Relaxed surfaces of Cs2SiTe3 (P42/m)

Miller indices refer to the conventional cell with roughly a = 11.9 Å, c = 7.7 Å. A slab's termination, or an adsorbate's site, needn't be the most stable one. Unless it was free, the lattice is the bulk crystal's, which may come from another functional.

A (101) slab (16 Cs, 8 Si and 24 Te atoms), relaxed in r2SCAN+rVV10 with the first 20 atoms held:
48
Lattice="11.966 0 0 0 14.2883 0 0 0 28.874" pbc="T T F"
Si 11.117 10.146 11.993
Te 8.646 9.986 12.098
Cs 3.971 9.658 12.312
Cs 11.431 1.958 12.675
Te 5.983 5.308 12.762
Te 0 12.452 12.762
Te 7.685 1.486 12.982
Te 0.413 8.38 13.145
Cs 3.889 0.942 13.337
Cs 9.208 6.849 14.145
Cs 2.758 5.953 14.729
Cs 8.077 11.86 15.537
Te 11.553 4.421 15.729
Te 4.281 11.315 15.892
Te 0 0.349 16.112
Te 5.983 7.494 16.112
Cs 0.535 10.844 16.199
Cs 7.995 3.144 16.562
Te 3.32 2.816 16.776
Si 0.849 2.655 16.881
Cs 3.043 1.649 8.3
Te 11.743 0.315 9.178
Te 4.122 7.049 9.397
Te 6.179 3.445 9.471
Cs 7.75 7.302 9.454
Te 11.817 10.497 9.54
Cs 0.489 6.686 9.78
Cs 8.489 13.218 10.204
Si 0.895 12.744 10.325
Te 3.365 12.798 10.311
Si 4.478 4.982 10.677
Te 9.693 4.614 11.049
Te 2.392 3.847 11.327
Si 7.549 3.572 11.643
Si 4.417 9.229 17.231
Te 9.574 8.955 17.547
Te 2.273 8.187 17.825
Si 7.488 7.82 18.197
Si 11.071 0.058 18.549
Te 8.601 0.003 18.563
Cs 3.477 13.872 18.67
Cs 11.477 6.116 19.093
Te 0.149 2.304 19.334
Cs 4.216 5.499 19.42
Te 5.787 9.357 19.403
Te 7.844 5.752 19.477
Te 0.223 12.487 19.696
Cs 8.923 11.153 20.574

A (120) slab (16 Cs, 8 Si and 24 Te atoms), relaxed in r2SCAN+rVV10 with the first 14 atoms held:
48
Lattice="7.8084 0 0 0 26.7568 0 0 0 27.0827" pbc="T T F"
Cs 0 26.66 11.729
Si 3.904 7.943 11.811
Cs 3.904 18.7 12.786
Te 0 19.107 12.853
Te 0 13.047 13.074
Cs 3.904 12.515 13.444
Te 2 8.027 13.541
Te 5.809 8.027 13.541
Cs 3.904 3.539 13.638
Te 0 3.007 14.008
Te 0 23.704 14.229
Cs 3.904 24.111 14.296
Si 3.904 8.111 15.272
Cs 0 16.151 15.354
Cs 2.97 19.34 8.463
Te 1.324 24.739 8.507
Cs 3.75 13.42 8.737
Te 7.627 13.06 8.803
Te 6.949 18.897 8.768
Si 2.982 24.454 10.19
Te 3.905 9.982 10.434
Te 3.91 5.829 10.57
Cs 7.345 22.191 10.733
Cs 7.8 9.979 10.766
Te 1.687 16.118 10.797
Si 7.681 14.285 10.919
Si 7.455 17.718 10.856
Te 3.512 22.218 11.004
Cs 0.01 5.463 11.222
Te 5.683 15.84 11.219
Te 3.962 26.37 11.294
Te 3.846 16.441 15.789
Te 2.126 0.214 15.864
Cs 7.799 10.591 15.86
Te 4.296 20.593 16.079
Si 0.128 1.769 16.164
Si 0.353 25.093 16.227
Cs 0.008 6.076 16.317
Cs 0.464 20.62 16.35
Te 6.122 26.693 16.286
Te 3.898 10.225 16.512
Te 3.904 6.072 16.649
Si 4.827 18.357 16.892
Cs 4.059 2.634 18.346
Te 0.182 2.994 18.28
Te 0.859 23.914 18.314
Te 6.485 18.071 18.575
Cs 4.838 23.47 18.62

A (211) slab (24 Cs, 12 Si and 36 Te atoms), relaxed in r2SCAN+rVV10 with the first 34 atoms held:
72
Lattice="14.2883 0 0 5.754 17.7266 0 0 0 31.3639" pbc="T T F"
Te 13.606 0.715 12.604
Cs 14.583 7.835 12.672
Cs 5.93 12.812 12.68
Te 17.563 10.3 12.859
Cs 9.011 8.537 13.425
Cs 2.497 2.684 13.525
Te 8.233 0.921 14.09
Cs 11.213 3.386 14.277
Te 12.19 10.506 14.345
Cs 11.332 16.135 14.27
Si 19.521 16.85 14.498
Te 4.661 6.846 14.605
Te 7.538 15.709 14.605
Te 17.755 15.148 14.651
Si 4.331 9.385 14.881
Cs 15.327 12.397 15.312
Te 15.128 5.535 15.713
Te 6.401 10.511 15.651
Cs 6.202 3.649 16.052
Si 2.909 6.661 16.483
Te 3.775 0.897 16.713
Te 13.991 0.336 16.759
Te 16.868 9.2 16.759
Si 7.762 16.922 16.866
Te 9.339 5.539 17.018
Cs 10.316 12.66 17.086
Cs 15.951 17.637 17.094
Te 13.296 15.124 17.274
Cs 4.744 13.361 17.839
Cs 12.518 7.509 17.939
Te 3.966 5.746 18.505
Cs 1.311 3.233 18.684
Cs 6.946 8.21 18.692
Te 7.923 15.331 18.76
Cs 6.495 2.275 7.875
Te 9.194 12.936 7.918
Cs 9.997 8.471 8.09
Te 7.677 5.636 8.493
Cs 11.587 15.135 9.637
Si 9.447 11.761 10.023
Te 11.904 10.856 10.179
Te 9.358 2.279 10.315
Te 7.607 10.157 10.396
Si 8.964 4.851 10.458
Cs 5.23 7.499 10.817
Te 11.006 6.069 11.043
Te 5.345 1.141 11.2
Cs 16.189 16.622 11.691
Si 7.465 2.086 12.069
Te 9.717 13.117 12.252
Te 13.802 13.796 12.317
Si 12.058 12.054 12.423
Te 7.406 4.641 12.507
Si 9.471 3.992 18.941
Te 14.123 11.404 18.857
Te 7.727 2.249 19.047
Te 11.813 2.929 19.112
Si 14.064 13.959 19.295
Cs 11.094 17.15 19.672
Te 16.184 14.905 20.164
Te 10.523 9.976 20.321
Cs 16.299 8.546 20.547
Si 12.565 11.195 20.906
Te 13.922 5.889 20.968
Te 12.171 13.766 21.049
Te 9.625 5.19 21.185
Si 12.082 4.285 21.34
Cs 9.942 0.911 21.727
Te 13.853 10.41 22.871
Cs 11.532 7.574 23.274
Te 12.335 3.109 23.446
Cs 15.034 13.771 23.489

A (211) slab (40 Cs, 20 Si and 60 Te atoms), relaxed in r2SCAN+rVV10 with the first 34 atoms held:
120
Lattice="14.2883 0 0 5.754 17.7266 0 0 0 40.1923" pbc="T T F"
Te 9.339 5.539 17.018
Cs 10.316 12.66 17.086
Cs 15.951 17.637 17.094
Te 13.296 15.124 17.274
Cs 4.744 13.361 17.839
Cs 12.518 7.509 17.939
Te 3.966 5.746 18.505
Cs 1.311 3.233 18.684
Cs 6.946 8.21 18.692
Te 7.923 15.331 18.76
Si 9.5 3.948 18.913
Te 11.805 2.807 19.02
Te 14.682 11.671 19.02
Te 7.733 2.246 19.065
Si 14.353 14.209 19.295
Cs 11.06 17.221 19.726
Te 10.861 10.36 20.127
Te 16.422 15.335 20.065
Cs 16.223 8.474 20.466
Si 12.931 11.485 20.897
Te 13.796 5.722 21.127
Te 9.724 5.161 21.173
Te 12.601 14.024 21.173
Si 12.03 4.02 21.28
Te 5.072 10.364 21.433
Cs 5.93 4.735 21.508
Cs 6.049 17.485 21.501
Te 3.275 2.222 21.688
Cs 9.011 0.459 22.253
Cs 8.251 12.333 22.353
Te 13.987 10.571 22.919
Cs 11.332 8.058 23.098
Cs 16.967 13.035 23.106
Te 12.19 2.429 23.174
Cs 6.578 2.156 7.895
Cs 9.644 8.649 8.247
Te 7.589 5.587 8.424
Te 8.54 12.702 8.767
Cs 11.177 14.892 10.057
Te 9.408 2.321 10.333
Si 8.916 4.892 10.399
Te 11.703 10.696 10.596
Si 9.19 11.423 10.742
Cs 4.941 7.247 10.815
Te 10.915 6.194 10.949
Te 5.419 1.091 11.236
Te 7.563 9.647 11.177
Cs 15.938 16.513 11.781
Si 7.514 2.123 12.089
Cs 5.826 12.855 12.429
Te 7.372 4.674 12.456
Te 13.334 0.632 12.585
Te 13.642 13.659 12.559
Cs 14.296 8.019 12.732
Te 17.488 10.196 12.775
Si 11.98 11.86 12.855
Te 9.609 12.831 12.913
Cs 2.256 2.199 13.627
Cs 11.179 3.626 13.922
Te 8.329 1.069 14.149
Cs 9.064 8.121 14.136
Cs 11.33 16.274 14.31
Te 7.502 15.79 14.546
Si 19.427 16.839 14.481
Te 4.865 6.906 14.647
Te 17.726 15.072 14.669
Si 4.352 9.43 14.819
Te 12.271 10.328 14.788
Cs 15.415 12.327 15.399
Te 15.276 5.487 15.558
Te 6.345 10.665 15.595
Cs 6.158 3.658 16.048
Si 3.002 6.647 16.425
Te 13.978 0.345 16.733
Te 16.915 9.161 16.733
Te 3.761 0.888 16.774
Si 7.734 16.908 16.859
Si 5.261 8.787 23.334
Te 3.48 7.081 23.418
Te 7.551 7.623 23.459
Te 10.368 16.534 23.459
Si 4.239 1.321 23.767
Cs 15.371 4.31 24.144
Te 6.253 2.482 24.634
Te 6.65 15.03 24.597
Cs 11.868 13.367 24.793
Te 15.012 15.367 25.405
Si 8.643 16.265 25.374
Te 2.376 1.062 25.546
Te 9.557 10.623 25.523
Te 5.492 9.905 25.646
Si 7.856 8.856 25.712
Cs 15.953 9.421 25.883
Te 13.201 6.899 26.043
Cs 18.219 17.574 26.057
Cs 10.35 4.342 26.27
Cs 4.984 5.77 26.565
Te 17.675 12.864 27.279
Si 15.303 13.835 27.337
Te 9.795 15.499 27.417
Cs 12.988 17.676 27.461
Te 8.195 7.336 27.608
Te 13.641 12.036 27.633
Te 14.157 3.294 27.736
Cs 7.168 12.84 27.763
Si 14.015 5.845 28.103
Cs 11.345 9.182 28.411
Te 16.111 6.878 28.956
Te 5.432 16.048 29.015
Te 10.614 1.774 29.244
Cs 2.3 0.721 29.377
Si 18.093 14.272 29.451
Te 15.58 14.999 29.596
Si 12.614 3.076 29.794
Te 12.121 5.647 29.859
Cs 16.106 10.803 30.135
Te 4.455 12.993 31.425
Te 13.941 2.381 31.768
Cs 17.639 17.046 31.945
Cs 14.951 5.812 32.297

A (100) slab (8 Cs, 4 Si and 12 Te atoms), relaxed in r2SCAN+rVV10 with the first 8 atoms held:
24
Lattice="7.8084 0 0 0 11.966 0 0 0 28.346" pbc="T T F"
Si 0 7.494 13.324
Cs 3.904 2.758 13.638
Te 0 2.364 13.76
Te 1.904 5.983 14.173
Te 5.904 5.983 14.173
Te 0 9.602 14.586
Cs 3.904 9.208 14.708
Si 0 4.472 15.022
Te 2.139 0.003 8.102
Cs 3.629 8.434 9.636
Si 3.483 0.957 9.823
Te 4.145 3.278 9.856
Cs 0.234 3.984 10.335
Te 7.713 7.732 10.861
Cs 0.044 11.477 11.344
Te 4.053 11.527 11.734
Te 3.755 0.439 16.612
Cs 7.765 0.489 17.002
Te 0.095 4.234 17.485
Cs 7.575 7.982 18.011
Te 3.664 8.688 18.49
Si 4.325 11.009 18.523
Cs 4.179 3.532 18.71
Te 5.669 11.963 20.244

A (112) slab (24 Cs, 12 Si and 36 Te atoms), relaxed in r2SCAN+rVV10 with the first 32 atoms held:
72
Lattice="16.9225 0 0 0 18.6371 0 0 0 28.3322" pbc="T T F"
Te 11.548 3.888 12.109
Te 12.692 7.911 12.35
Te 4.231 7.951 12.437
Cs 14.019 12.538 12.418
Cs 2.903 12.643 12.369
Te 12.692 17.229 12.35
Te 4.231 17.269 12.437
Te 5.375 2.655 12.678
Te 6.498 11.337 12.972
Cs 14.594 1.844 13.052
Te 1.38 1.489 13.216
Cs 10.033 10.476 13.369
Si 3.763 0.945 13.467
Cs 8.519 0.635 13.61
Te 0.679 9.788 13.687
Si 5.899 9.173 13.97
Si 2.562 8.324 14.362
Te 7.782 7.71 14.646
Cs 16.865 16.862 14.722
Si 4.698 16.552 14.865
Cs 15.351 7.021 14.963
Te 7.082 16.008 15.116
Cs 10.79 15.653 15.28
Te 1.963 6.16 15.361
Te 3.086 14.842 15.654
Te 4.231 0.228 15.895
Cs 11.365 4.96 15.914
Te 4.231 9.547 15.895
Te 12.692 0.268 15.982
Cs 5.558 4.855 15.963
Te 12.692 9.586 15.982
Te 13.836 13.609 16.223
Cs 10.714 12.598 8.242
Te 12.738 15.844 8.845
Te 12.536 6.414 8.89
Cs 11.644 1.286 9.216
Te 13.566 10.497 9.161
Te 15.177 0.413 9.539
Te 9.656 9.353 9.73
Si 12.024 8.729 9.929
Cs 1.657 18.104 9.923
Te 9.094 17.369 10.18
Cs 16.229 8.338 10.277
Si 14.466 16.884 10.461
Si 11.058 16.008 10.785
Si 13.12 5.615 11.247
Cs 8.693 6.142 11.218
Te 16.297 15.367 11.174
Te 15.495 4.982 11.492
Cs 6.961 14.713 11.568
Cs 2.287 4.767 11.843
Te 10.486 13.821 11.789
Te 14.898 3.677 16.543
Cs 6.174 12.73 16.489
Cs 1.5 2.784 16.765
Te 9.889 12.515 16.84
Cs 16.691 11.356 17.114
Si 12.264 11.882 17.085
Te 9.087 2.131 17.159
Si 14.326 1.489 17.547
Si 10.917 0.613 17.872
Cs 9.155 9.159 18.055
Te 16.29 0.128 18.152
Si 13.359 8.768 18.403
Cs 6.805 18.03 18.41
Te 15.728 8.144 18.602
Te 10.207 17.084 18.793
Cs 13.74 16.212 19.117
Te 11.817 7 19.171
Te 12.848 11.084 19.442
Te 12.645 1.653 19.487
Cs 14.67 4.899 20.09

A (102) slab (24 Cs, 12 Si and 36 Te atoms), relaxed in r2SCAN+rVV10 with the first 31 atoms held:
72
Lattice="11.966 0 0 0 25.1737 0 0 0 29.2802" pbc="T T F"
Si 11.117 7.885 12.325
Te 8.646 7.703 12.384
Cs 3.971 7.33 12.506
Cs 8.077 19.995 12.481
Te 4.281 19.377 12.682
Cs 0.535 18.842 12.857
Te 0.413 5.88 12.979
Si 4.472 17.027 13.449
Cs 9.208 4.141 13.546
Te 9.602 16.612 13.584
Te 0 9.912 13.667
Te 2.364 15.828 13.84
Te 0 22.528 13.757
Cs 2.758 3.125 13.878
Si 7.494 15.413 13.976
Te 11.553 1.386 14.445
Cs 11.431 13.598 14.568
Te 7.685 13.063 14.742
Cs 3.889 12.445 14.944
Cs 7.995 25.109 14.918
Te 3.32 24.737 15.04
Si 0.849 24.555 15.099
Te 5.983 16.811 15.523
Te 5.983 4.253 15.613
Si 11.117 21.683 16.037
Te 8.646 21.501 16.096
Cs 8.077 8.619 16.192
Cs 3.971 21.128 16.218
Te 4.281 8.001 16.394
Cs 0.535 7.466 16.568
Te 0.413 19.678 16.691
Te 6.023 1.413 8.369
Cs 7.938 5.68 9.122
Cs 0.639 4.944 9.307
Te 4.351 5.216 9.336
Si 4.556 2.833 9.92
Te 9.692 2.544 9.99
Te 11.843 8.814 10.042
Te 2.352 1.795 10.239
Si 7.637 1.214 10.346
Cs 2.948 14.43 10.268
Te 11.692 12.882 10.756
Cs 11.567 24.818 10.914
Te 7.997 24.044 11.11
Cs 4.312 24.006 11.32
Si 0.88 10.802 11.383
Te 3.351 10.902 11.379
Cs 8.421 11.306 11.386
Te 6.07 15.764 11.878
Te 6.077 2.43 12.004
Si 4.438 5.648 17.153
Cs 9.206 17.931 17.172
Te 9.596 5.278 17.303
Te 0.109 23.651 17.381
Te 2.294 4.491 17.481
Te 11.138 10.99 17.481
Cs 2.549 16.548 17.601
Si 7.511 4.035 17.692
Cs 11.502 2.192 18.127
Te 11.229 15.082 18.154
Cs 4.255 1.508 18.294
Te 7.879 1.715 18.433
Te 2.75 12.895 18.586
Cs 8.097 13.105 18.721
Si 0.283 12.924 18.807
Te 5.833 5.217 19.27
Si 10.623 10.027 19.841
Cs 3.753 9.432 19.933
Te 8.179 9.581 19.995
Te 0.168 8.158 20.363
Cs 9.139 6.153 20.947
Te 11.298 12.19 21.058

A (102) slab (40 Cs, 20 Si and 60 Te atoms), relaxed in r2SCAN+rVV10 with the first 31 atoms held:
120
Lattice="11.966 0 0 0 25.1737 0 0 0 36.7035" pbc="T T F"
Si 11.117 21.683 16.037
Te 8.646 21.501 16.096
Cs 8.077 8.619 16.192
Cs 3.971 21.128 16.218
Te 4.281 8.001 16.394
Cs 0.535 7.466 16.568
Te 0.413 19.678 16.691
Si 4.472 5.651 17.16
Te 9.602 5.236 17.296
Cs 9.208 17.939 17.258
Te 0 23.71 17.379
Te 0 11.152 17.469
Te 2.364 4.452 17.552
Cs 2.758 16.922 17.59
Si 7.494 4.037 17.687
Te 11.553 15.184 18.157
Cs 11.431 2.222 18.279
Te 7.685 1.687 18.454
Cs 7.995 13.734 18.63
Cs 3.889 1.069 18.656
Si 0.849 13.179 18.811
Te 3.32 13.361 18.752
Te 5.983 5.435 19.234
Te 5.983 18.051 19.325
Si 11.117 10.307 19.748
Te 8.646 10.125 19.808
Cs 3.971 9.752 19.929
Cs 8.077 22.417 19.904
Te 4.281 21.799 20.106
Cs 0.535 21.264 20.28
Te 0.413 8.302 20.402
Te 6.015 1.495 8.371
Cs 7.77 5.423 9.058
Cs 0.518 4.921 9.35
Te 4.196 5.188 9.427
Si 4.467 2.794 9.948
Te 11.398 8.909 10.004
Te 9.678 2.458 10.089
Te 2.284 1.704 10.223
Si 7.577 1.187 10.381
Cs 3.034 14.197 10.378
Te 11.559 12.959 10.773
Cs 11.495 24.654 10.866
Te 7.881 24.001 11.102
Si 0.542 10.794 11.418
Cs 4.193 23.876 11.393
Cs 8.303 11.256 11.484
Te 3.001 10.639 11.558
Te 6.085 16.199 11.703
Te 6.009 2.412 12.025
Si 10.781 7.901 12.271
Te 8.326 7.491 12.377
Cs 4.192 7.19 12.641
Te 3.945 19.637 12.558
Cs 7.69 19.92 12.649
Te 0.305 6.053 12.952
Cs 0.419 18.816 12.962
Si 4.379 17.31 13.282
Cs 9.21 4.053 13.604
Te 11.382 9.983 13.647
Te 9.578 16.731 13.602
Te 2.444 15.84 13.744
Cs 2.687 3.179 13.794
Te 0.128 22.46 13.786
Si 7.368 15.716 13.879
Te 11.546 1.306 14.383
Cs 11.264 13.673 14.573
Te 7.327 13.379 14.697
Cs 7.934 25.113 14.869
Cs 3.588 12.193 15.069
Si 0.892 24.545 15.106
Te 3.352 24.789 15.087
Te 5.929 17.315 15.332
Te 5.961 4.242 15.616
Si 4.465 19.451 20.873
Cs 9.246 6.523 21.004
Te 9.59 19.025 21.01
Te -0.001 12.348 21.08
Cs 2.744 5.655 21.242
Te 2.359 18.235 21.228
Te 0.742 24.902 21.19
Si 7.482 17.826 21.418
Te 11.692 3.623 21.911
Cs 11.444 15.984 22.064
Cs 3.921 14.825 22.241
Te 7.687 15.489 22.18
Cs 7.846 2.502 22.332
Te 3.729 2.274 22.399
Si 1.288 1.821 22.555
Te 5.948 19.231 22.98
Te 5.975 6.545 23.116
Te 9.158 24.144 23.265
Cs 3.854 23.765 23.378
Si 11.611 24.082 23.413
Cs 8.063 10.963 23.691
Te 4.315 10.332 23.774
Cs 0.502 10.017 23.999
Te 0.655 21.95 24.107
Cs 9.257 20.534 24.515
Si 4.414 7.996 24.593
Te 0.743 0.782 24.839
Te 9.613 7.609 24.77
Te 2.224 6.935 24.903
Te 10.894 13.429 24.884
Cs 2.577 18.845 25.016
Si 7.511 6.395 25.186
Cs 11.503 4.452 25.56
Te 11.151 17.54 25.562
Cs 4.206 3.954 25.826
Te 2.586 15.153 25.837
Te 7.857 4.085 25.968
Si 0.138 15.34 26.168
Cs 7.975 15.583 26.163
Te 5.807 7.616 26.722
Cs 3.747 11.772 27.311
Si 10.489 12.477 27.267
Te 8.054 12.013 27.481
Te 0.082 10.641 27.761
Cs 9.105 8.579 28.39
Te 11.179 14.654 28.443

A (111) slab (16 Cs, 8 Si and 24 Te atoms), relaxed in r2SCAN+rVV10 with the first 22 atoms held:
48
Lattice="14.2883 0 0 4.2672 13.6363 0 0 0 29.6567" pbc="T T F"
Te 7.24 11.991 12.42
Te 15.74 10.724 12.735
Cs 12.331 6.172 13.025
Cs 7.44 3.517 13.249
Te 10.367 9.33 13.291
Te 16.125 6.6 13.359
Te 11.062 13.379 13.429
Si 9.31 11.512 13.697
Cs 2.429 1.856 13.928
Te 5.908 6.778 13.893
Cs 11.145 1.293 14.789
Cs 4.631 10.3 14.868
Cs 13.347 9.737 15.728
Te 9.867 4.815 15.764
Si 6.465 0.081 15.96
Te 8.98 11.85 16.228
Te 13.939 4.993 16.298
Te 5.408 2.263 16.366
Cs 8.335 8.076 16.407
Cs 3.444 5.421 16.631
Te 14.324 0.869 16.921
Te 12.802 13.238 17.237
Cs 7.099 3.483 8.747
Cs 15.478 4.828 9.55
Te 10.089 5.296 10.1
Te 13.96 8.044 10.079
Te 3.767 7.993 10.42
Te 9.342 1.249 10.708
Si 10.875 3.097 10.738
Cs 12.592 11.289 10.798
Cs 7.58 8.513 10.995
Te 4.355 3.98 11.261
Te 13.074 2.717 11.631
Si 15.806 8.547 11.623
Si 4.125 6.25 12.256
Si 11.65 5.343 17.4
Si 14.258 3.046 18.033
Te 16.99 8.876 18.026
Te 11.42 7.613 18.396
Cs 8.195 3.08 18.662
Cs 3.183 0.304 18.859
Si 4.9 8.496 18.919
Te 6.433 10.344 18.949
Te 12.008 3.6 19.237
Te 1.815 3.549 19.577
Te 5.686 6.297 19.557
Cs 14.586 6.765 20.106
Cs 8.676 8.11 20.909

A (001) slab (16 Cs, 8 Si and 24 Te atoms), relaxed in r2SCAN+rVV10:
48
Lattice="11.966 0 0 0 11.966 0 0 0 31.9016" pbc="T T F"
Te 0 5.983 8.265
Cs 9.233 0.494 10.106
Si 11.129 4.437 10.131
Si 0.837 7.529 10.131
Cs 2.734 11.472 10.106
Te 0.406 2.31 10.159
Te 8.671 4.133 10.239
Cs 3.602 4.196 10.183
Te 3.295 7.833 10.239
Cs 8.364 7.77 10.183
Te 11.56 9.656 10.159
Te 5.983 0 12.011
Te 0 5.983 12.033
Te 9.616 0.384 13.949
Si 4.462 0.863 13.92
Te 4.264 3.331 13.936
Te 7.702 8.635 13.936
Si 7.504 11.103 13.92
Te 2.35 11.582 13.949
Cs 0.497 2.78 14.024
Cs 11.47 9.186 14.024
Cs 8.054 3.904 14.065
Cs 3.912 8.062 14.065
Te 5.983 0 15.806
Te 0 5.983 16.095
Cs 3.904 3.912 17.837
Cs 8.062 8.054 17.837
Cs 9.186 0.497 17.878
Cs 2.78 11.47 17.878
Te 0.384 2.35 17.953
Te 8.635 4.264 17.965
Si 11.103 4.462 17.981
Si 0.863 7.504 17.981
Te 3.331 7.702 17.965
Te 11.582 9.616 17.953
Te 5.983 0 19.869
Te 0 5.983 19.89
Te 9.656 0.406 21.743
Te 4.133 3.295 21.663
Cs 7.77 3.602 21.718
Cs 4.196 8.364 21.718
Te 7.833 8.671 21.663
Te 2.31 11.56 21.743
Si 4.437 0.837 21.771
Cs 0.494 2.734 21.796
Cs 11.472 9.233 21.796
Si 7.529 11.129 21.771
Te 5.983 0 23.636

A (311) slab (32 Cs, 16 Si and 48 Te atoms), relaxed in r2SCAN+rVV10 with the first 64 atoms held:
96
Lattice="14.2883 0 0 1.4868 22.9792 0 0 0 34.8248" pbc="T T F"
Cs 10.469 1.037 12.6
Te 13.606 3.078 13.186
Cs 1.039 15.062 13.6
Cs 2.497 5.188 13.711
Si 4.331 12.024 13.755
Te 9.529 21.443 13.778
Te 5.457 20.901 13.931
Te 4.661 9.48 13.972
Cs 11.213 6.021 14.315
Te 6.401 13.277 14.294
Si 7.762 19.802 14.255
Cs 1.663 20.548 14.341
Te 8.233 3.566 14.605
Te 13.296 18.116 15
Cs 5.578 1.135 15.264
Te 0.84 8.406 15.311
Cs 10.316 15.662 15.29
Si 13.767 1.88 15.351
Te 2.58 12.203 15.633
Te 1.784 0.781 15.675
Te 12.001 0.239 15.828
Si 2.909 9.659 15.851
Cs 4.744 16.495 15.894
Cs 6.202 6.62 16.006
Te 7.923 18.605 16.419
Te 9.339 8.661 16.591
Cs 11.06 20.645 17.005
Cs 12.518 10.77 17.116
Te 3.775 4.046 17.183
Si 14.353 17.607 17.16
Te 13.991 3.505 17.336
Te 14.682 15.062 17.377
Si 2.008 2.406 17.66
Cs 10.197 3.151 17.747
Cs 6.946 11.603 17.72
Te 2.134 18.859 17.7
Te 3.966 9.149 18.01
Te 7.542 0.72 18.406
Cs 1.311 6.718 18.669
Te 10.861 13.988 18.716
Cs 6.049 21.244 18.695
Si 9.5 7.463 18.756
Te 12.601 17.786 19.038
Te 11.805 6.364 19.08
Te 7.733 5.822 19.233
Si 12.931 15.241 19.256
Cs 14.765 22.078 19.299
Cs 1.935 12.203 19.411
Te 2.169 1.208 19.824
Te 5.072 14.243 19.997
Cs 5.306 3.249 20.41
Cs 8.251 16.353 20.522
Si 8.599 0.21 20.565
Te 13.796 9.629 20.588
Te 9.724 9.087 20.741
Te 10.415 20.645 20.783
Te 10.668 1.463 21.105
Si 12.03 7.988 21.065
Cs 2.679 17.186 21.126
Cs 5.93 8.734 21.152
Te 13.987 14.732 21.415
Cs 11.332 12.3 22.074
Te 6.594 19.571 22.121
Si 5.232 13.046 22.161
Te 8.565 8.255 8.627
Cs 6.407 5.327 8.67
Te 4.781 19.905 9.74
Te 9.649 4.675 10.775
Si 9.253 7.281 10.757
Cs 5.559 15.413 10.798
Cs 7.384 22.277 10.809
Te 5.636 3.139 11.558
Te 3.313 12.52 11.558
Cs 7.61 10.577 11.666
Te 10.999 8.67 11.843
Cs 14.881 9.79 11.867
Si 5.122 19.131 12.002
Te 7.11 6.917 12.255
Te 7.543 18.186 12.287
Si 7.611 4.405 12.375
Te 3.306 17.593 12.686
Cs 9.689 4.951 22.208
Te 6.882 0.372 22.496
Te 3.495 11.351 22.568
Si 8.655 20.772 22.691
Te 7.488 12.026 22.879
Cs 12.083 17.808 22.917
Te 12.394 6.988 23.248
Te 9.629 15.373 23.808
Te 5.309 14.909 23.942
Cs 10.066 0.361 24.556
Si 7.713 14.015 24.556
Te 9.749 20.205 24.837
Cs 7.231 17.639 25.595
Cs 4.793 11.692 25.995
Te 7.782 13.591 26.941
